Computed properties of RbMgScN2 (P-4m2)

The formula and the starting structure were drawn at random, so another structure may well be more stable.

Structure relaxed by PBE in the program VASP. Also run on that structure: G0W0@PBE (VASP). Relaxed separately: the machine-learned potential MACE-MPA-0 and r2SCAN (GPAW).

Computing times, on virtual CPUs of a shared server
Method | k-points | One run
PBE (VASP) | 6×6×4 | not given
r2SCAN (GPAW) | 6×6×4 | 3.8 min on 2 CPUs
B3LYP (Quantum ESPRESSO) | 3×3×2 | not given
G0W0@PBE (VASP) | 3×3×2 | not given
MACE-MPA-0 | n/a | under 1 s on 1 CPU
One run is the wall time to compute the 5-atom cell from scratch, at fixed geometry with those k-points, plus any analysis of its bands, orbitals and charges, which differs between methods.

The G0W0@PBE k-mesh misses a band edge, which was reached by a step of 0.28 eV along the PBE bands. In PBE, the valence edge lies off the points of symmetry and was only roughly located, which at times puts the hole mass 10% or more off.

The crystal is tetragonal (P-4m2). Its primitive cell in extended XYZ format, in Å:
5
Lattice="3.9524 0 0 0 3.9524 0 0 0 6.5762" pbc="T T T"
N 0 1.976 0.824
N 1.976 0 5.752
Mg 0 0 0
Sc 1.976 1.976 0
Rb 0 0 3.288

Property | Method and value
Band gap (eV) | PBE gives 1.29, G0W0@PBE gives 2.21, r2SCAN gives 1.69
Formation energy (eV/atom) | PBE gives −0.796, MACE-MPA-0 gives −0.795
Volume per atom (Å³) | PBE gives 20.55, MACE-MPA-0 gives 20.58, r2SCAN gives 20.13
Mean static permittivity | PBE gives 12.5
Bulk modulus (GPa) | PBE gives 46, MACE-MPA-0 gives 47
Harmonic-mean electron mass (m_e) | PBE gives 0.381, r2SCAN gives 0.414
Harmonic-mean hole mass (m_e) | PBE gives 1.57, r2SCAN gives 1.61

In PBE the gap is indirect; the valence edge is mainly N p. LDA in the program Quantum ESPRESSO disagrees on the formation energy, giving −1.058 eV/atom.

At 0 K, PBE finds no imaginary vibration at the zone centre, though MACE-MPA-0 finds it unstable, with imaginary vibration in a supercell of 40 atoms (down to 28i cm⁻¹).